Relaxed structures: Fm-3m YSe(100) on R-3m AgScO2(01-12)

5 cells of YSe(100) on 4 of AgScO2(01-12), with [031] along [4-1-3-1]; the film is strained by +0.6% and −0.3% in the plane and +0.2% along its normal. The learned potential PET-MAD placed the film on the substrate, for up to three pairs of terminations. DFT then relaxed up to 6 Å on each side of the interface, with the rest of the substrate held and the rest of the film rigid, and the same atoms of each slab alone.

The interface (28 Ag, 56 O, 28 Sc, 25 Se and 25 Y atoms), relaxed in r2SCAN+rVV10:
162
Lattice="6.3988 6.4604 0 -6.3988 6.4604 0 0 0 44.8" pbc="T T F"
O -3.2 3.623 6.677
O -0.001 3.623 6.677
O 3.198 3.623 6.677
O -0.001 10.083 6.677
Ag -0.001 1.649 7.257
Sc -1.598 4.682 7.267
Sc 1.601 4.682 7.267
Ag -3.2 8.109 7.257
Ag -0.001 8.11 7.257
Ag 3.198 8.11 7.257
Sc -1.598 11.142 7.267
Sc 1.601 11.142 7.267
O -3.199 6.079 7.703
O 0 6.079 7.703
O 3.199 6.079 7.703
O 0 12.54 7.703
O -1.599 4.469 9.281
O 1.6 4.469 9.281
O -1.599 10.929 9.281
O 1.6 10.929 9.281
Sc -3.2 5.757 9.787
Sc 0 5.757 9.787
Sc 3.199 5.757 9.787
Sc 0 12.217 9.787
Ag -1.599 2.486 9.863
Ag 1.601 2.486 9.863
Ag -1.599 8.946 9.863
Ag 1.601 8.946 9.863
O -4.798 6.96 10.398
O -1.599 6.96 10.398
O 1.601 6.96 10.398
O 4.8 6.96 10.398
O -3.199 5.272 11.857
O 0 5.272 11.857
O 3.199 5.272 11.857
O 0 11.732 11.857
Ag -3.199 3.292 12.448
Ag 0 3.292 12.448
Ag 3.199 3.292 12.448
Sc -4.799 6.522 12.448
Sc -1.6 6.522 12.448
Sc 1.6 6.522 12.448
Sc 4.799 6.522 12.448
Ag 0 9.752 12.448
O 0 1.311 13.039
O -3.199 7.772 13.039
O 0 7.772 13.039
O 3.199 7.772 13.039
O -4.799 6.064 14.512
O -1.6 6.064 14.512
O 1.6 6.064 14.512
O 4.799 6.064 14.512
Sc 0 0.854 15.103
Ag -1.6 4.084 15.103
Ag 1.6 4.084 15.103
Sc -3.199 7.314 15.103
Sc 0 7.314 15.103
Sc 3.199 7.314 15.103
Ag -1.6 10.544 15.103
Ag 1.6 10.544 15.103
O -1.6 2.103 15.694
O 1.6 2.103 15.694
O -1.6 8.564 15.694
O 1.6 8.564 15.694
O 0 0.396 17.167
O -3.199 6.856 17.167
O 0 6.856 17.167
O 3.199 6.856 17.167
Sc -1.6 1.646 17.758
Sc 1.6 1.646 17.758
Ag -3.199 4.876 17.758
Ag 0 4.876 17.758
Ag 3.199 4.876 17.758
Sc -1.6 8.106 17.758
Sc 1.6 8.106 17.758
Ag 0 11.336 17.758
O 0 2.896 18.349
O -3.199 9.356 18.349
O 0 9.356 18.349
O 3.199 9.356 18.349
O 1.551 7.644 19.804
O 4.843 7.601 19.782
O -4.757 7.671 19.828
O -1.627 7.72 19.82
Sc -3.201 8.953 20.323
Sc 0.008 2.375 20.439
Ag -1.667 5.688 20.352
Ag 4.764 5.655 20.43
Sc 3.212 8.824 20.37
Sc -0.02 8.946 20.433
Ag 1.657 5.652 20.462
O -1.618 3.66 20.865
Ag -4.653 5.736 20.852
O 1.661 3.622 21.108
O 1.644 10.033 21.121
O -1.679 10.176 21.152
O 3.396 8.323 22.341
O -0.142 8.504 22.44
O -0.063 2.189 22.508
Ag -0.097 6.236 22.633
Sc -1.699 3.349 22.911
Ag -2.781 6.196 23.036
Sc 1.663 9.161 22.988
Sc 1.34 3.509 23.115
Sc -1.373 10.032 23.215
Ag 2.554 6.24 23.288
Ag -5.416 6.617 23.497
O -3.269 9.201 23.702
O 0.525 10.472 24.018
O 4.457 5.307 24.065
O -3.128 3.375 24.516
O -0.337 3.833 24.528
Y 0.204 5.907 25.407
Y -3.462 8.003 25.46
Y 1.611 10.658 25.759
Y -1.512 2.881 26.06
Y 4.185 5.356 26.089
Se 0.237 0.415 26.375
Se -0.99 9.133 26.401
Se 2.49 7.662 26.468
Se 1.764 3.903 26.598
Se -2.341 5.591 26.596
Se -1.098 2.783 29.167
Se 1.476 10.544 29.17
Y 0.216 0.222 29.296
Se 4.072 5.356 29.26
Se 0.196 6.635 29.289
Y 2.739 7.934 29.305
Se -3.623 7.952 29.294
Y -1.055 9.214 29.288
Y 1.478 4.07 29.369
Y -2.359 5.357 29.383
Y -1.075 2.775 32.191
Se 1.485 4.067 32.191
Se -2.354 5.359 32.191
Y 4.045 5.359 32.191
Se -6.193 6.652 32.191
Y 0.205 6.652 32.191
Y -3.634 7.944 32.191
Se 2.765 7.944 32.191
Se -1.075 9.236 32.191
Y 1.485 10.528 32.191
Se -1.076 2.773 34.982
Se 4.043 5.357 34.982
Se 0.204 6.649 34.982
Se -3.636 7.941 34.982
Se 1.483 10.525 34.982
Y 1.483 4.064 35.128
Y -2.356 5.356 35.128
Y -6.195 6.648 35.128
Y 2.763 7.94 35.128
Y -1.076 9.232 35.128
Y -1.076 2.774 37.704
Y 4.043 5.359 37.704
Y 0.204 6.651 37.704
Y -3.635 7.943 37.704
Y 1.484 10.527 37.704
Se 1.484 4.066 38.099
Se -2.355 5.358 38.099
Se -6.194 6.65 38.099
Se 2.764 7.942 38.099
Se -1.075 9.234 38.099

The strained slab of Fm-3m YSe(100) alone (25 Se and 25 Y atoms), relaxed in r2SCAN+rVV10:
50
Lattice="6.3988 6.4604 0 -6.3988 6.4604 0 0 0 25.6" pbc="T T F"
Se 1.495 4.079 6.796
Se -2.345 5.371 6.796
Se -6.184 6.663 6.796
Se 2.774 7.955 6.796
Se -1.065 9.247 6.796
Y -1.065 2.787 7.272
Y 4.054 5.371 7.272
Y 0.215 6.663 7.272
Y -3.624 7.955 7.272
Y 1.495 10.539 7.272
Y 1.495 4.079 9.773
Y -2.344 5.371 9.773
Y -6.183 6.663 9.773
Y 2.775 7.955 9.773
Y -1.064 9.247 9.773
Se -1.064 2.787 10.009
Se 4.055 5.371 10.009
Se 0.215 6.663 10.009
Se -3.624 7.955 10.009
Se 1.495 10.539 10.009
Y -1.063 2.788 12.805
Se 1.496 4.08 12.805
Se -2.343 5.372 12.805
Y 4.056 5.372 12.805
Se -6.182 6.664 12.805
Y 0.216 6.664 12.805
Y -3.623 7.956 12.805
Se 2.776 7.956 12.805
Se -1.063 9.248 12.805
Y 1.496 10.54 12.805
Se -1.065 2.786 15.596
Se 4.054 5.37 15.596
Se 0.215 6.662 15.596
Se -3.624 7.954 15.596
Se 1.494 10.538 15.596
Y 1.495 4.077 15.741
Y -2.345 5.369 15.741
Y -6.184 6.661 15.741
Y 2.774 7.953 15.741
Y -1.065 9.245 15.741
Y -1.065 2.787 18.318
Y 4.054 5.371 18.318
Y 0.215 6.663 18.318
Y -3.624 7.955 18.318
Y 1.495 10.54 18.318
Se 1.496 4.079 18.712
Se -2.344 5.371 18.712
Se -6.183 6.663 18.712
Se 2.775 7.955 18.712
Se -1.064 9.247 18.712
